Relaxed point defects in ZnIn2S4 (I-4)

Each is one defect in a periodic cell, named by the atoms that it adds and removes. Nearby atoms may have rearranged, and its site needn't be the most stable one. Unless it was free, the lattice is the bulk crystal's, which may come from another functional.

One S vacancy (In16S31Zn8, charge +2), relaxed in r2SCAN:
55
Lattice="-11.0027 0 0 0 -11.0027 0 -5.5014 -5.5014 11.2014" pbc="T T T"
Zn -5.422 -5.44 0.044
In -8.191 -2.79 0.033
In -2.769 -2.814 0.017
Zn -5.439 -0.089 0.069
S -1.353 -6.78 1.297
S -1.404 -1.257 1.442
S -4.069 -9.807 1.461
S -6.871 -6.703 1.468
S -9.552 -4.297 1.454
S -4.077 -4.265 1.51
S -6.925 -1.221 1.456
In -5.47 -8.281 2.815
In -10.97 -2.783 2.807
In -5.52 -2.734 2.832
In -11.413 -7.87 3.206
S -7.056 -9.635 4.141
S -9.48 -12.343 4.157
S -3.999 -12.332 4.182
S -12.589 -9.703 4.208
S -3.973 -6.852 4.174
S -9.513 -6.802 4.227
S -7.034 -4.153 4.177
S -12.513 -4.144 4.19
Zn -8.23 -13.73 5.6
Zn -2.775 -13.738 5.598
In -10.968 -11.02 5.615
In -5.547 -10.996 5.578
Zn -8.259 -8.278 5.621
In -5.507 -5.491 5.589
Zn -2.817 -8.251 5.655
In -11.002 -5.395 5.701
S -12.37 -12.502 7.029
S -6.834 -12.521 7.045
S -9.666 -9.487 7.045
S -4.254 -9.437 7.036
S -12.339 -7.026 7.023
S -6.852 -7.021 7.012
S -4.173 -3.97 7.031
S -9.64 -3.902 7.084
In -13.766 -10.904 8.303
In -13.789 -5.514 8.339
In -8.25 -11.012 8.396
In -8.28 -5.519 8.355
S -6.708 -15.146 9.744
S -15.197 -12.412 9.728
S -15.198 -6.988 9.742
S -12.164 -15.257 9.751
S -9.768 -12.398 9.809
S -12.216 -9.63 9.778
S -6.729 -9.633 9.794
S -9.742 -6.93 9.783
In -13.24 -13.389 10.77
Zn -5.829 -5.918 10.857
In -8.278 -13.839 11.168
Zn -16.396 -10.973 11.176

One S vacancy (In16S31Zn8, charge -2), relaxed in r2SCAN:
55
Lattice="-11.0027 0 0 0 -11.0027 0 -5.5014 -5.5014 11.2014" pbc="T T T"
Zn -5.632 -5.619 0.032
In -2.666 -8.22 0.139
Zn -11.017 -5.581 0.104
In -2.706 -2.67 0.052
S -7.106 -6.987 1.237
S -1.176 -1.08 1.272
S -9.583 -4.221 1.446
S -4.169 -4.22 1.394
S -6.941 -1.192 1.395
S -4.126 -9.766 1.451
S -1.218 -6.892 1.564
In -10.447 -8.68 2.722
In -5.633 -8.23 2.72
In -5.545 -2.712 2.79
In -10.958 -2.637 2.764
S -4.086 -6.872 4.142
S -12.497 -4.041 4.121
S -9.506 -12.285 4.236
S -4.016 -12.337 4.169
S -12.513 -9.622 4.202
S -7.053 -9.613 4.225
S -7.029 -4.097 4.204
S -9.395 -6.759 4.259
Zn -2.772 -8.264 5.543
In -10.976 -5.455 5.515
Zn -13.749 -13.718 5.595
Zn -8.277 -13.705 5.639
In -5.511 -10.959 5.603
In -11.072 -10.93 5.644
In -5.525 -5.498 5.606
Zn -8.271 -8.174 5.672
S -12.318 -7.011 6.913
S -6.843 -12.488 7.04
S -4.162 -9.473 7.035
S -4.106 -4.016 7.003
S -9.711 -3.912 7.038
S -12.375 -12.506 7.063
S -9.627 -9.492 7.088
S -6.845 -6.967 7.11
In -13.631 -5.525 8.347
In -13.813 -11.028 8.45
In -8.319 -5.435 8.401
In -8.232 -10.998 8.473
S -15.193 -6.99 9.616
S -12.238 -15.089 9.738
S -6.792 -15.064 9.745
S -15.31 -12.372 9.804
S -12.231 -9.634 9.778
S -9.759 -6.884 9.806
S -9.705 -12.408 9.87
S -6.738 -9.616 9.884
Zn -16.194 -16.328 10.937
Zn -11.016 -16.438 11.165
In -14.316 -14.359 11.192
In -13.747 -8.261 11.167

One In vacancy (In15S32Zn8, charge -2, atomic moments summing to 0.6 μB), relaxed in r2SCAN:
55
Lattice="-11.0027 0 0 0 -11.0027 0 -5.5014 -5.5014 11.2014" pbc="T T T"
Zn -10.999 -10.996 0.031
In -8.291 -8.226 -0.001
Zn -0.013 -5.488 -0.001
In -2.723 -2.763 0.017
Zn -5.513 -0.003 0.002
S -4.091 -9.755 1.398
S -9.61 -9.744 1.437
S -1.366 -6.777 1.424
S -6.883 -6.743 1.418
S -4.122 -4.262 1.426
S -9.653 -4.218 1.43
S -6.918 -1.258 1.409
S -1.386 -1.246 1.44
In -5.489 -8.258 2.8
In -5.517 -2.748 2.815
In -11.07 -8.336 2.918
In -10.935 -2.648 2.935
S -9.485 -6.837 4.148
S -12.519 -4.15 4.149
S -4.003 -12.369 4.185
S -6.998 -9.638 4.177
S -3.983 -6.874 4.186
S -7.017 -4.148 4.19
S -9.515 -12.277 4.3
S -12.375 -9.726 4.369
Zn -13.679 -13.717 5.64
Zn -8.287 -13.693 5.569
In -5.498 -11 5.618
Zn -13.702 -8.333 5.558
Zn -8.322 -8.286 5.62
In -11.005 -5.496 5.572
In -5.503 -5.516 5.591
S -9.757 -9.5 6.889
S -12.27 -12.546 6.951
S -6.857 -12.506 7.043
S -4.141 -9.495 7.039
S -12.368 -6.99 7.017
S -6.848 -7.038 7.01
S -9.641 -4.009 7.022
S -4.173 -3.983 7
In -13.645 -11.092 8.249
In -8.365 -10.92 8.25
In -13.76 -5.47 8.368
In -8.255 -5.53 8.373
S -12.264 -15.107 9.801
S -6.753 -15.138 9.777
S -9.756 -12.375 9.755
S -15.236 -12.338 9.774
S -12.264 -9.623 9.758
S -6.793 -9.642 9.764
S -15.261 -6.866 9.776
S -9.756 -6.909 9.795
In -8.242 -13.72 11.168
Zn -11.007 -10.998 11.171
In -13.777 -8.282 11.173

One interstitial S atom (In16S33Zn8, charge -2), loosely relaxed in r2SCAN:
57
Lattice="-11.0027 0 0 0 -11.0027 0 -5.5014 -5.5014 11.2014" pbc="T T T"
In -2.759 -8.27 0.009
S -2.849 -4.422 0.34
In -3.266 -2.007 0.716
S -9.506 -9.873 1.398
S -4.187 -9.793 1.37
S -1.267 -6.887 1.412
S -9.612 -4.3 1.402
S -7.031 -1.198 1.356
S -7.065 -6.91 1.462
S -1.156 -0.984 1.508
S -4.36 -5.019 1.667
In -5.229 -2.628 2.564
In -10.98 -2.735 2.737
In -10.911 -8.393 2.779
In -5.542 -8.317 2.825
S -12.519 -4.095 4.142
S -6.863 -3.994 4.051
S -9.461 -12.369 4.175
S -12.428 -9.696 4.229
S -9.464 -6.912 4.165
S -7.013 -9.683 4.278
S -3.996 -6.998 4.25
S -3.998 -12.246 4.373
In -10.978 -5.492 5.508
In -5.5 -5.451 5.482
Zn -8.132 -2.721 5.542
Zn -13.726 -13.696 5.619
Zn -13.672 -8.323 5.631
In -10.91 -11.039 5.667
Zn -8.25 -8.262 5.668
In -5.527 -10.995 5.795
S -9.595 -3.986 6.897
S -12.278 -7.003 6.985
S -6.819 -6.943 6.976
S -4.137 -4.002 6.974
S -12.286 -12.547 7.075
S -6.934 -12.502 7.111
S -9.632 -9.488 7.105
S -4.058 -9.451 7.084
In -13.74 -5.523 8.307
In -13.744 -11.048 8.409
In -8.244 -5.462 8.363
In -8.205 -10.879 8.647
S -6.38 -9.567 9.498
S -12.271 -15.061 9.646
S -9.781 -12.543 9.693
S -15.268 -12.45 9.742
S -15.231 -6.924 9.679
S -9.784 -6.781 9.715
S -6.724 -15.093 9.755
S -12.223 -9.709 9.83
In -13.816 -13.84 11.128
Zn -5.556 -10.945 11.107
Zn -16.403 -5.494 11.082
Zn -11.165 -5.481 11.094
Zn -11.153 -11.301 11.167
In -13.764 -8.286 11.172

One interstitial S atom (In16S33Zn8, charge -1, atomic moments summing to 0.6 μB), loosely relaxed in r2SCAN:
57
Lattice="-11.0027 0 0 0 -11.0027 0 -5.5014 -5.5014 11.2014" pbc="T T T"
Zn -5.61 -5.687 0.033
S -2.789 -4.314 0.412
In -3.197 -1.935 0.599
S -6.945 -1.221 1.33
S -9.497 -9.862 1.41
S -4.158 -9.789 1.364
S -1.28 -6.871 1.42
S -9.594 -4.298 1.393
S -7.015 -6.876 1.465
S -1.167 -0.947 1.554
S -4.389 -4.803 1.795
In -11.001 -2.767 2.727
In -5.417 -2.687 2.682
In -10.922 -8.383 2.791
In -5.535 -8.324 2.825
S -12.51 -4.151 4.127
S -6.979 -4.065 4.127
S -9.478 -12.383 4.155
S -3.98 -12.323 4.226
S -12.451 -9.685 4.231
S -7.012 -9.712 4.237
S -3.99 -7.001 4.237
S -9.461 -6.917 4.172
In -10.975 -5.512 5.532
In -5.505 -5.491 5.497
Zn -8.213 -13.725 5.581
In -10.923 -11.042 5.637
Zn -13.694 -8.323 5.646
Zn -8.245 -8.289 5.647
Zn -13.716 -2.746 5.575
In -5.499 -11.039 5.694
S -4.148 -4 6.948
S -12.307 -12.561 7.024
S -12.3 -7.014 7.005
S -6.821 -6.988 6.988
S -9.644 -3.981 6.953
S -6.879 -12.537 7.07
S -9.62 -9.516 7.085
S -4.093 -9.517 7.062
In -13.743 -5.499 8.31
In -8.228 -5.466 8.336
In -13.726 -11.069 8.401
In -8.154 -10.924 8.55
S -6.481 -9.566 9.631
S -12.273 -15.034 9.651
S -15.257 -12.466 9.734
S -15.231 -6.912 9.687
S -9.81 -6.777 9.681
S -6.72 -15.109 9.75
S -9.746 -12.446 9.765
S -12.217 -9.694 9.811
Zn -11.12 -16.423 11.075
Zn -5.502 -11 11.116
In -13.766 -8.289 11.148
Zn -16.395 -5.483 11.101
In -13.794 -13.814 11.158
In -8.233 -13.771 11.2

One interstitial Zn atom (In16S32Zn9, charge +2), relaxed in r2SCAN:
57
Lattice="-11.0027 0 0 0 -11.0027 0 -5.5014 -5.5014 11.2014" pbc="T T T"
S -4.08 -9.762 1.425
S -9.576 -9.743 1.405
S -1.349 -6.751 1.392
S -6.93 -6.691 1.422
S -9.563 -4.237 1.421
S -4.135 -4.177 1.388
S -6.908 -1.189 1.395
S -1.405 -1.168 1.428
In -5.563 -8.277 2.713
In -10.923 -2.649 2.717
In -10.924 -8.287 2.848
Zn -2.737 -5.462 2.783
In -5.559 -2.637 2.845
S -7.036 -4.118 4.143
S -9.477 -12.313 4.181
S -3.972 -12.294 4.157
S -12.516 -9.63 4.157
S -7.009 -9.615 4.176
S -4.028 -6.851 4.184
S -9.449 -6.809 4.153
S -12.456 -4.078 4.184
Zn -8.244 -13.714 5.603
Zn -2.808 -13.661 5.63
In -10.999 -10.976 5.608
In -5.492 -10.952 5.609
Zn -13.675 -8.262 5.632
Zn -8.234 -8.22 5.605
In -10.925 -5.518 5.641
In -5.558 -5.405 5.632
S -12.344 -12.504 7.024
S -6.831 -12.489 7.021
S -9.654 -9.443 7.017
S -4.14 -9.427 7.019
S -12.336 -6.978 7.029
S -6.823 -6.99 7.027
S -9.651 -3.938 7.029
S -4.148 -3.946 7.021
In -13.747 -10.966 8.379
In -8.246 -10.967 8.364
In -13.747 -5.46 8.4
In -8.238 -5.464 8.383
S -12.229 -15.055 9.756
S -6.719 -15.063 9.757
S -15.282 -12.352 9.754
S -9.759 -12.361 9.758
S -12.217 -9.572 9.75
S -6.737 -9.565 9.755
S -15.268 -6.868 9.753
S -9.769 -6.861 9.75
In -8.299 -13.779 11.132
Zn -11.067 -11.038 11.145
Zn -16.437 -10.888 11.145
In -8.194 -8.146 11.131
Zn -16.485 -16.467 11.179
Zn -11.006 -16.465 11.173
In -13.764 -13.714 11.158
In -13.735 -8.214 11.155

One interstitial In atom (In17S32Zn8, charge +3), loosely relaxed in r2SCAN:
57
Lattice="-11.0027 0 0 0 -11.0027 0 -5.5014 -5.5014 11.2014" pbc="T T T"
Zn -5.516 -11.007 0.085
Zn -0.106 -10.916 0.141
In -8.258 -8.283 0.101
In -2.765 -8.245 0.104
Zn -10.908 -5.618 0.137
Zn -5.507 -5.526 0.085
In -2.872 -2.68 0.146
In -8.151 -2.854 0.151
S -9.606 -9.807 1.514
S -4.096 -9.795 1.506
S -6.928 -6.736 1.503
S -1.413 -6.718 1.505
S -9.603 -4.286 1.505
S -4.101 -4.301 1.514
S -6.921 -1.231 1.51
S -1.417 -1.249 1.498
In -11.015 -8.263 2.849
In -5.512 -8.264 2.835
In -11.014 -2.766 2.877
In -5.507 -2.761 2.854
S -3.978 -12.363 4.214
S -9.492 -12.348 4.213
S -12.555 -9.657 4.204
S -7.026 -9.657 4.232
S -9.483 -6.86 4.204
S -4.003 -6.866 4.233
S -12.547 -4.17 4.219
S -7.048 -4.152 4.211
Zn -13.75 -13.761 5.644
Zn -8.282 -13.759 5.636
In -5.599 -11.128 5.565
In -11.038 -11.014 5.606
Zn -8.382 -8.361 5.575
Zn -13.651 -8.159 5.585
In -11.001 -5.508 5.61
In -5.433 -5.395 5.563
S -4.057 -9.617 7.013
S -6.972 -6.905 7.012
S -12.318 -12.563 7.065
S -6.851 -12.576 7.109
S -9.711 -9.491 7.088
S -12.311 -7.037 7.099
S -9.707 -3.96 7.055
S -4.176 -3.953 7.106
In -8.396 -11.128 8.357
In -5.516 -8.261 8.448
In -13.636 -5.398 8.358
In -13.641 -11.144 8.55
In -8.392 -5.373 8.553
S -6.748 -15.081 9.835
S -15.278 -12.451 9.829
S -12.204 -9.608 9.818
S -9.821 -6.92 9.816
S -12.223 -15.093 9.864
S -9.805 -12.441 9.864
S -6.861 -9.713 9.906
S -15.165 -6.818 9.907

One interstitial In atom (In17S32Zn8, charge +1), relaxed in r2SCAN:
57
Lattice="-11.0027 0 0 0 -11.0027 0 -5.5014 -5.5014 11.2014" pbc="T T T"
In -8.224 -2.715 0.008
In -2.739 -2.738 0.036
Zn -5.537 -0.027 0.011
Zn -5.499 -5.535 0.058
S -1.21 -6.978 0.933
S -9.594 -9.794 1.375
S -4.113 -9.771 1.399
S -6.963 -6.738 1.412
S -9.638 -4.227 1.403
S -1.42 -1.15 1.399
S -4.029 -4.31 1.546
S -6.892 -1.245 1.48
In -5.68 -8.379 2.714
In -10.868 -2.524 2.715
In -10.987 -8.27 2.776
In -5.498 -2.731 2.88
In -2.179 -5.956 3.233
S -12.534 -9.663 4.139
S -9.423 -6.865 4.108
S -4.019 -12.274 4.211
S -9.381 -12.25 4.194
S -7.095 -9.753 4.177
S -7.065 -4.119 4.19
S -4.33 -7.054 4.345
S -12.313 -3.668 4.381
In -10.98 -5.533 5.512
In -11.007 -10.998 5.58
Zn -13.737 -8.323 5.635
Zn -8.272 -8.283 5.57
Zn -8.29 -13.735 5.656
In -5.541 -10.965 5.675
In -5.666 -5.445 5.709
Zn -2.853 -13.542 5.752
S -9.707 -9.445 7.013
S -6.88 -7.106 7.048
S -12.354 -7.002 6.979
S -9.67 -4.053 7.023
S -4.165 -3.987 7.026
S -12.305 -12.468 7.092
S -6.878 -12.511 7.084
S -4.141 -9.474 7.084
In -8.307 -10.958 8.377
In -13.652 -10.921 8.432
In -8.344 -5.646 8.375
In -13.735 -5.504 8.375
S -6.79 -15.209 9.637
S -15.215 -12.354 9.677
S -9.847 -12.358 9.727
S -6.787 -9.53 9.723
S -12.236 -15.119 9.773
S -9.833 -6.975 9.83
S -15.241 -6.906 9.755
S -12.164 -9.56 9.858
In -8.379 -13.888 10.959
Zn -5.405 -10.874 11.003
In -13.793 -13.751 11.137
Zn -5.509 -5.483 11.122

One interstitial In atom (In17S32Zn8, charge +2, atomic moments summing to 0.7 μB), relaxed in r2SCAN:
57
Lattice="-11.0027 0 0 0 -11.0027 0 -5.5014 -5.5014 11.2014" pbc="T T T"
Zn -5.517 -10.99 0.091
In -8.254 -8.287 0.096
In -2.773 -8.237 0.105
Zn -10.928 -5.61 0.143
Zn -5.512 -5.535 0.085
In -8.156 -2.818 0.138
In -2.879 -2.703 0.142
Zn -0.103 -10.908 0.152
S -9.598 -9.799 1.518
S -4.097 -9.785 1.518
S -6.932 -6.741 1.51
S -1.418 -6.73 1.521
S -9.601 -4.276 1.493
S -4.115 -4.316 1.518
S -6.904 -1.224 1.521
S -1.43 -1.247 1.494
In -11.007 -8.265 2.847
In -5.516 -8.261 2.852
In -11.018 -2.763 2.86
In -5.51 -2.774 2.851
S -9.5 -12.352 4.205
S -3.973 -12.386 4.195
S -12.541 -9.66 4.192
S -7.03 -9.664 4.235
S -9.486 -6.86 4.2
S -4.006 -6.857 4.237
S -12.536 -4.172 4.212
S -7.059 -4.146 4.205
Zn -13.741 -13.76 5.638
Zn -8.29 -13.76 5.635
In -5.576 -11.135 5.561
In -11.045 -11.022 5.607
Zn -8.373 -8.348 5.583
Zn -13.643 -8.166 5.575
In -10.989 -5.503 5.612
In -5.456 -5.397 5.575
S -3.975 -9.691 6.916
S -7.025 -6.854 6.967
S -12.299 -12.587 7.067
S -6.865 -12.575 7.094
S -9.712 -9.507 7.079
S -12.315 -7.02 7.089
S -9.722 -3.942 7.063
S -4.162 -3.95 7.094
In -8.407 -11.142 8.38
In -13.625 -5.382 8.382
In -13.642 -11.144 8.523
In -5.483 -8.283 8.465
In -8.392 -5.38 8.533
S -6.765 -15.083 9.845
S -15.269 -12.44 9.839
S -12.211 -9.619 9.828
S -9.827 -6.904 9.83
S -12.187 -15.055 9.858
S -9.839 -12.475 9.86
S -6.945 -9.787 9.971
S -15.096 -6.719 9.979

S in place of one Zn atom (In16S33Zn7, charge +4), loosely relaxed in r2SCAN:
56
Lattice="-11.0027 0 0 0 -11.0027 0 -5.5014 -5.5014 11.2014" pbc="T T T"
Zn -5.477 -10.976 -0.001
In -2.803 -8.131 0.042
Zn -10.991 -5.436 0.003
In -8.267 -2.768 0.098
In -2.915 -2.902 0.153
S -9.714 -9.804 1.205
S -6.99 -6.704 1.348
S -4.087 -9.711 1.399
S -1.375 -6.698 1.414
S -4.215 -4.544 1.391
S -6.881 -1.228 1.423
S -9.765 -4.107 1.479
S -2.227 -1.405 2.283
In -5.611 -2.968 2.638
In -5.504 -8.15 2.718
In -11.128 -8.167 2.913
In -11.137 -2.816 3.093
S -3.681 -12.679 3.824
S -7.028 -9.657 3.983
S -9.411 -6.9 4.128
S -3.967 -6.819 4.124
S -9.526 -12.344 4.204
S -12.527 -9.659 4.224
S -7.053 -4.148 4.205
S -12.464 -4.42 4.354
In -5.516 -10.856 5.474
Zn -8.177 -8.31 5.549
Zn -8.236 -13.716 5.628
Zn -13.736 -8.168 5.58
In -5.476 -5.499 5.553
In -10.956 -10.951 5.671
In -10.824 -5.634 5.745
Zn -13.575 -2.902 5.678
S -6.743 -12.439 6.93
S -4.155 -9.461 6.931
S -12.32 -12.511 7.045
S -9.596 -9.41 7.04
S -6.711 -7.114 6.987
S -4.211 -3.889 6.998
S -12.347 -7.069 7.133
S -9.509 -4.044 7.135
In -13.651 -5.311 8.234
In -13.813 -11.002 8.316
In -8.118 -10.877 8.37
In -8.158 -5.709 8.358
S -9.668 -12.395 9.62
S -12.178 -15.077 9.748
S -15.349 -12.345 9.728
S -12.359 -9.554 9.727
S -6.509 -15.134 9.812
S -6.719 -9.451 9.884
S -9.682 -6.892 9.874
S -15.367 -6.598 9.857
In -13.709 -13.641 11.002
Zn -11.091 -11.08 11.012
S -5.48 -16.389 11.148

S in place of one Zn atom (In16S33Zn7, charge +2), loosely relaxed in r2SCAN:
56
Lattice="-11.0027 0 0 0 -11.0027 0 -5.5014 -5.5014 11.2014" pbc="T T T"
In -2.788 -8.179 0.109
In -8.222 -2.788 0.055
In -2.801 -2.839 0.051
S -4.091 -9.786 1.417
S -9.538 -9.706 1.419
S -6.905 -6.722 1.44
S -1.355 -6.717 1.431
S -9.646 -4.228 1.434
S -6.913 -1.209 1.403
S -4.164 -4.334 1.451
S -1.656 -1.31 1.622
In -5.503 -8.257 2.8
In -5.525 -2.75 2.793
In -11.025 -8.218 2.87
In -11.061 -2.76 2.86
S -3.995 -12.335 4.138
S -7.028 -9.674 4.135
S -9.506 -12.369 4.191
S -12.52 -9.646 4.192
S -9.459 -6.854 4.191
S -3.973 -6.858 4.15
S -12.53 -4.197 4.233
S -7.052 -4.135 4.162
In -5.503 -5.49 5.525
Zn -8.235 -13.738 5.617
Zn -2.766 -13.721 5.573
In -10.998 -11.003 5.617
In -5.506 -11.001 5.588
Zn -8.229 -8.295 5.587
Zn -2.763 -8.236 5.606
In -10.971 -5.504 5.631
S -12.353 -12.534 7.027
S -6.836 -12.515 7.048
S -9.653 -9.468 7.031
S -4.171 -9.465 7.029
S -6.754 -7.082 6.99
S -4.228 -3.923 6.988
S -12.354 -7.019 7.063
S -9.588 -4.011 7.09
In -13.686 -5.331 8.24
In -8.275 -5.703 8.294
In -13.777 -11.011 8.351
In -8.227 -10.968 8.383
S -15.308 -6.757 9.735
S -12.232 -15.083 9.766
S -15.298 -12.394 9.751
S -9.72 -12.424 9.755
S -12.278 -9.602 9.754
S -6.737 -9.57 9.791
S -9.753 -6.926 9.802
S -6.556 -15.269 9.851
In -13.708 -13.655 11.137
S -16.453 -5.509 11.117
Zn -16.487 -10.973 11.177
Zn -11.024 -11.026 11.176
Zn -11.001 -5.496 11.175

S in place of one Zn atom (In16S33Zn7, charge +3, atomic moments summing to 0.7 μB), loosely relaxed in r2SCAN:
56
Lattice="-11.0027 0 0 0 -11.0027 0 -5.5014 -5.5014 11.2014" pbc="T T T"
S -0.141 -10.709 0.082
In -2.822 -8.144 0.062
In -2.904 -2.906 0.148
S -9.822 -9.68 1.257
S -4.087 -9.748 1.419
S -7.003 -6.785 1.403
S -1.41 -6.648 1.398
S -4.214 -4.524 1.421
S -9.666 -4.136 1.391
S -6.901 -1.227 1.372
S -2.115 -1.449 2.197
In -5.564 -2.874 2.632
In -5.498 -8.219 2.76
In -11.142 -8.093 2.911
In -11.042 -2.863 2.993
S -3.568 -12.648 3.732
S -7.047 -9.673 4.075
S -9.41 -6.84 4.121
S -3.981 -6.848 4.141
S -9.503 -12.346 4.174
S -12.538 -9.642 4.175
S -7 -4.07 4.211
S -12.403 -4.422 4.287
Zn -8.224 -13.677 5.631
In -10.98 -10.966 5.603
Zn -13.684 -8.162 5.575
Zn -8.255 -8.25 5.557
In -5.47 -5.476 5.552
Zn -13.585 -2.928 5.576
In -5.716 -10.622 5.838
In -10.8 -5.565 5.753
S -12.317 -12.541 6.971
S -9.636 -9.439 7.016
S -6.762 -7.069 6.971
S -4.14 -3.94 6.978
S -6.803 -12.424 7.059
S -4.061 -9.39 7.058
S -12.25 -7.077 7.07
S -9.483 -3.993 7.147
In -13.718 -11.045 8.341
In -13.717 -5.508 8.278
In -8.133 -5.635 8.413
In -8.285 -10.922 8.46
S -15.259 -6.986 9.558
S -12.232 -15.143 9.716
S -9.783 -12.45 9.693
S -15.301 -12.362 9.714
S -12.243 -9.631 9.731
S -6.587 -15.015 9.849
S -6.776 -9.514 9.863
S -9.667 -6.884 9.866
In -13.71 -13.707 11.012
Zn -11.114 -11.107 11.117
In -13.751 -8.224 11.116
Zn -10.991 -16.475 11.19
Zn -16.468 -10.955 11.181

S in place of one Zn atom (In16S33Zn7, charge +1, atomic moments summing to 0.7 μB), loosely relaxed in r2SCAN:
56
Lattice="-11.0027 0 0 0 -11.0027 0 -5.5014 -5.5014 11.2014" pbc="T T T"
In -2.741 -8.253 0.021
In -8.265 -2.776 0.016
In -8.262 -8.228 0.106
In -2.751 -2.771 0.111
S -4.082 -9.796 1.389
S -1.372 -6.781 1.417
S -9.659 -4.223 1.415
S -6.944 -1.217 1.387
S -6.854 -6.707 1.454
S -4.144 -4.299 1.467
S -9.407 -9.716 1.681
S -1.611 -1.264 1.664
In -5.466 -8.257 2.795
In -11.054 -2.732 2.845
In -5.541 -2.737 2.79
In -10.975 -8.249 2.856
S -9.498 -12.376 4.215
S -4.018 -12.327 4.153
S -6.98 -9.661 4.167
S -12.523 -9.624 4.213
S -3.963 -6.865 4.188
S -9.475 -6.809 4.197
S -12.534 -4.192 4.196
S -7.047 -4.125 4.181
In -5.51 -5.496 5.543
Zn -2.757 -2.725 5.547
Zn -8.245 -13.744 5.645
In -11.009 -11.001 5.61
In -5.495 -10.993 5.629
Zn -8.254 -8.274 5.558
Zn -13.75 -8.246 5.644
In -10.993 -5.484 5.61
S -12.351 -12.547 7.019
S -9.659 -9.465 7.02
S -6.809 -7.073 6.976
S -4.196 -3.929 6.971
S -6.847 -12.505 7.072
S -4.142 -9.489 7.08
S -12.33 -7.005 7.069
S -9.647 -3.988 7.082
In -8.333 -5.679 8.287
In -13.677 -5.342 8.264
In -13.766 -11.069 8.402
In -8.241 -10.946 8.398
S -15.364 -6.831 9.549
S -6.642 -15.209 9.589
S -12.275 -15.072 9.816
S -15.272 -12.435 9.821
S -9.72 -12.412 9.759
S -12.279 -9.612 9.765
S -6.75 -9.566 9.82
S -9.756 -6.948 9.815
S -5.423 -5.473 10.777
Zn -10.99 -11.011 11.199
Zn -5.515 -11.005 11.188
Zn -11.015 -5.507 11.163

S in place of one In atom (In15S33Zn8, charge +3), relaxed in r2SCAN:
56
Lattice="-11.0027 0 0 0 -11.0027 0 -5.5014 -5.5014 11.2014" pbc="T T T"
Zn -5.508 -11.002 0.049
In -2.78 -8.414 0.047
In -8.229 -8.088 0.033
In -8.189 -2.744 0.002
In -2.832 -2.746 0.022
Zn -5.5 -5.497 0.053
S -4.098 -9.83 1.53
S -6.91 -6.682 1.522
S -9.536 -4.267 1.454
S -4.1 -4.283 1.47
S -6.93 -1.203 1.455
S -1.457 -1.232 1.457
S -9.816 -9.512 1.715
S -1.169 -6.997 1.707
S -10.997 -8.255 2.798
In -5.51 -8.257 2.824
In -10.999 -2.752 2.762
In -5.523 -2.744 2.801
S -12.255 -9.43 3.899
S -9.742 -7.075 3.905
S -9.434 -12.362 4.083
S -3.98 -12.342 4.147
S -7.022 -9.703 4.148
S -3.992 -6.804 4.143
S -7.046 -4.168 4.147
S -12.576 -4.148 4.067
In -11.167 -5.475 5.547
Zn -2.757 -2.749 5.549
In -5.511 -11.067 5.59
In -10.842 -11.031 5.556
In -5.505 -5.441 5.585
Zn -8.257 -2.766 5.564
Zn -8.072 -8.46 5.733
Zn -2.925 -8.039 5.725
S -12.325 -12.461 6.905
S -9.699 -4.048 6.914
S -6.876 -12.559 7.029
S -4.143 -9.521 6.984
S -6.858 -6.983 7
S -4.137 -3.951 7.017
S -9.655 -9.482 7.061
S -12.347 -7.024 7.058
In -8.246 -11.06 8.432
In -13.696 -10.992 8.36
In -8.317 -5.507 8.366
In -13.765 -5.443 8.421
S -6.739 -15.105 9.744
S -15.277 -12.396 9.738
S -12.209 -9.629 9.783
S -6.789 -9.616 9.832
S -15.237 -6.89 9.803
S -9.807 -6.873 9.783
S -12.307 -15.079 9.895
S -9.702 -12.426 9.905
Zn -16.283 -10.818 11.073
Zn -5.728 -5.693 11.06

S in place of one In atom (In15S33Zn8, charge +1), loosely relaxed in r2SCAN:
56
Lattice="-11.0027 0 0 0 -11.0027 0 -5.5014 -5.5014 11.2014" pbc="T T T"
In -2.774 -8.357 0.002
Zn -5.494 -5.474 0.04
In -8.219 -2.743 0.02
In -2.784 -2.749 0.025
Zn -5.498 -0.022 0.038
S -9.765 -9.577 1.436
S -1.419 -1.23 1.439
S -4.1 -9.795 1.475
S -1.127 -6.986 1.533
S -6.9 -6.718 1.453
S -9.573 -4.252 1.461
S -4.099 -4.265 1.476
S -6.914 -1.22 1.466
S -10.94 -8.301 2.616
In -5.506 -8.252 2.825
In -11.008 -2.736 2.817
In -5.514 -2.747 2.852
S -12.694 -9.793 4.135
S -9.391 -6.735 4.072
S -9.505 -12.338 4.182
S -4.002 -12.347 4.223
S -7.037 -9.643 4.169
S -3.991 -6.846 4.17
S -7.036 -4.151 4.213
S -12.54 -4.133 4.161
Zn -8.292 -8.208 5.548
In -11.007 -5.525 5.528
Zn -13.742 -13.747 5.634
Zn -8.289 -13.738 5.622
In -11.064 -10.976 5.563
In -5.53 -10.98 5.622
Zn -2.75 -8.299 5.555
In -5.5 -5.511 5.612
S -6.864 -12.52 7.043
S -9.677 -9.471 6.989
S -4.177 -9.453 7.045
S -12.337 -7.045 6.978
S -6.872 -7.032 7.022
S -9.705 -3.999 7.012
S -4.154 -3.992 7.042
S -12.33 -12.524 7.061
In -13.741 -10.969 8.36
In -8.276 -10.986 8.368
In -13.726 -5.52 8.35
In -8.295 -5.516 8.358
S -6.748 -15.111 9.739
S -15.27 -12.393 9.739
S -12.255 -15.137 9.813
S -12.235 -9.611 9.792
S -15.231 -6.868 9.812
S -9.776 -6.897 9.789
S -9.709 -12.377 9.862
S -6.775 -9.657 9.853
In -13.685 -13.648 11.137
Zn -5.613 -5.571 11.138
Zn -16.361 -10.936 11.168
